Relaxed structures: F-43m AlP(100) on I41/amd TiO2(112)

2 cells of AlP(100) on 1 of TiO2(112), with [001] along [1-10]; the film is strained by −0.1% and −2.0% in the plane and +1.1% along its normal. The learned potential PET-MAD placed the film on the substrate, for up to three pairs of terminations. DFT then relaxed up to 6 Å on each side of the interface, with the rest of the substrate held and the rest of the film rigid, and the same atoms of each slab alone.

The interface (14 Al, 32 O, 14 P and 16 Ti atoms), relaxed in r2SCAN+rVV10:
76
Lattice="5.3533 0 0 0 5.4594 0 0 0 51.2" pbc="T T F"
O 5.276 2.22 6.589
O 4.09 4.95 6.591
Ti 4.228 1.005 7.576
Ti 5.136 3.733 7.576
O 0.067 0.151 8.57
O 3.947 2.88 8.571
O 2.679 0.786 8.831
O 1.334 3.515 8.833
Ti 2.595 2.453 9.858
Ti 1.419 5.182 9.855
O 1.326 1.464 10.824
O 2.688 4.193 10.825
O 3.99 2.121 11.208
O 0.023 4.851 11.207
Ti 0 1.102 12.17
Ti 4.015 3.832 12.17
O 4.015 0.102 13.143
O 0 2.831 13.143
O 1.338 0.79 13.53
O 2.677 3.52 13.53
Ti 1.338 2.519 14.503
Ti 2.677 5.249 14.503
O 2.677 1.519 15.476
O 1.338 4.249 15.476
O 0 2.208 15.863
O 4.015 4.937 15.863
Ti 4.015 1.207 16.836
Ti 0 3.937 16.836
O 0 0.207 17.808
O 4.015 2.937 17.808
O 2.677 0.895 18.196
O 1.338 3.625 18.196
Ti 2.677 2.625 19.168
Ti 1.338 5.354 19.168
O 1.323 1.627 20.127
O 2.669 4.346 20.147
O 4.029 2.319 20.518
O 0.02 5.026 20.55
Ti 5.34 1.315 21.492
Ti 4.005 4.065 21.496
O 3.978 0.302 22.412
O 5.251 3.024 22.554
O 1.425 1.067 22.799
O 2.643 3.756 22.902
Ti 1.33 2.786 23.79
Ti 2.66 0.069 23.88
O 1.546 4.282 25.035
P 4.639 0.822 25.124
O 2.095 1.695 25.067
Al 0.48 4.818 26.389
Al 3.151 1.775 26.526
P 4.444 3.375 27.735
P 1.758 0.569 27.955
Al 0.392 2.003 29.202
Al 3.149 4.676 29.246
P 4.454 0.616 30.618
P 1.769 3.325 30.604
Al 3.11 1.969 31.989
Al 0.433 4.699 31.989
P 1.772 0.604 33.37
P 4.448 3.334 33.37
Al 0.433 1.969 34.75
Al 3.11 4.699 34.75
P 4.448 0.604 36.13
P 1.772 3.334 36.13
Al 3.11 1.969 37.511
Al 0.433 4.699 37.511
P 1.769 0.607 38.902
P 4.447 3.334 38.868
Al 0.414 1.994 40.262
Al 3.127 4.677 40.255
P 4.445 0.604 41.641
P 1.771 3.341 41.662
Al 2.773 1.63 42.941
Al 0.77 5.046 42.948
P 1.745 0.639 44.645

The strained slab of F-43m AlP(100) alone (14 Al and 14 P atoms), relaxed in r2SCAN+rVV10:
28
Lattice="5.3533 0 0 0 5.4594 0 0 0 33.6" pbc="T T F"
P 4.443 0.56 6.896
Al 3.449 1.591 8.575
Al 0.105 5.007 8.574
P 1.776 0.57 9.891
P 4.456 3.298 9.867
Al 0.449 1.95 11.279
Al 3.104 4.646 11.277
P 4.454 0.566 12.649
P 1.779 3.297 12.668
Al 3.116 1.93 14.039
Al 0.439 4.66 14.039
P 1.777 0.565 15.419
P 4.454 3.295 15.419
Al 0.439 1.93 16.799
Al 3.116 4.66 16.799
P 4.454 0.565 18.18
P 1.777 3.295 18.18
Al 3.116 1.93 19.56
Al 0.439 4.66 19.56
P 4.453 3.295 20.918
P 1.775 0.569 20.952
Al 0.42 1.956 22.312
Al 3.133 4.639 22.305
P 4.451 0.565 23.691
P 1.776 3.302 23.712
Al 2.779 1.592 24.991
Al 0.776 5.008 24.997
P 1.751 0.601 26.695

The interface (14 Al, 32 O, 14 P and 16 Ti atoms), relaxed in r2SCAN+rVV10:
76
Lattice="5.3533 0 0 0 5.4594 0 0 0 50.4" pbc="T T F"
O 5.276 2.22 6.875
O 4.09 4.95 6.877
Ti 4.228 1.005 7.863
Ti 5.136 3.733 7.862
O 0.067 0.151 8.856
O 3.947 2.88 8.857
O 2.679 0.786 9.117
O 1.334 3.515 9.119
Ti 2.595 2.453 10.145
Ti 1.419 5.182 10.141
O 1.326 1.464 11.11
O 2.688 4.193 11.112
O 3.99 2.121 11.495
O 0.023 4.851 11.494
Ti 0 1.102 12.456
Ti 4.015 3.832 12.456
O 4.015 0.102 13.429
O 0 2.831 13.429
O 1.338 0.79 13.816
O 2.677 3.52 13.816
Ti 1.338 2.519 14.789
Ti 2.677 5.249 14.789
O 2.677 1.519 15.762
O 1.338 4.249 15.762
O 0 2.208 16.149
O 4.015 4.937 16.149
Ti 4.015 1.207 17.122
Ti 0 3.937 17.122
O 0 0.207 18.095
O 4.015 2.937 18.095
O 2.677 0.895 18.482
O 1.338 3.625 18.482
Ti 2.677 2.625 19.455
Ti 1.338 5.354 19.455
O 2.8 4.393 20.278
O 1.349 1.622 20.482
O 4.045 2.273 20.831
O 0.046 5.031 20.905
Ti 0.017 1.278 21.833
Ti 3.981 4.012 21.756
O 2.391 3.729 22.654
O 5.105 2.961 22.924
O 4.093 0.212 22.969
O 1.395 1.097 23.223
Ti 1.38 2.98 23.854
Ti 2.815 0.459 24.314
O 2.962 2.195 24.912
O 1.65 4.499 24.967
Al 2.478 3.452 26.247
P 3.867 5.177 26.827
P 0.738 2.116 26.889
Al 2.271 0.886 28.218
Al 5.015 3.657 28.274
P 3.598 2.3 29.625
P 0.971 5.016 29.678
Al 4.952 0.939 31.017
Al 2.291 3.643 31.045
P 0.945 2.291 32.419
P 3.621 5.021 32.419
Al 2.283 0.926 33.799
Al 4.96 3.656 33.799
P 3.621 2.291 35.179
P 0.945 5.021 35.179
Al 4.96 0.926 36.56
Al 2.283 3.656 36.56
P 0.945 2.291 37.94
P 3.621 5.021 37.94
Al 2.286 0.928 39.33
Al 4.962 3.658 39.306
P 3.636 2.305 40.697
P 0.932 5.012 40.693
Al 4.963 0.928 42.103
Al 2.283 3.659 42.095
P 1.135 2.111 43.524
Al 4.954 3.655 43.504
P 3.432 5.21 43.524

The strained slab of F-43m AlP(100) alone (14 Al and 14 P atoms), relaxed in r2SCAN+rVV10:
28
Lattice="5.3533 0 0 0 5.4594 0 0 0 30.24" pbc="T T F"
Al 2.268 3.669 6.703
P 0.731 2.116 6.758
P 3.804 5.223 6.756
Al 2.267 0.94 8.189
Al 4.944 3.67 8.201
P 3.596 2.31 9.598
P 0.939 5.029 9.598
Al 4.944 0.94 10.971
Al 2.267 3.669 10.985
P 0.93 2.304 12.359
P 3.606 5.033 12.359
Al 2.268 0.939 13.74
Al 4.945 3.668 13.74
P 3.606 2.304 15.12
P 0.93 5.033 15.12
Al 4.945 0.939 16.501
Al 2.268 3.668 16.501
P 0.93 2.304 17.881
P 3.606 5.033 17.881
Al 4.947 3.671 19.247
Al 2.271 0.941 19.271
P 3.621 2.318 20.638
P 0.917 5.024 20.634
Al 4.948 0.94 22.044
Al 2.268 3.672 22.036
Al 4.939 3.668 23.445
P 1.12 2.124 23.465
P 3.417 5.223 23.465
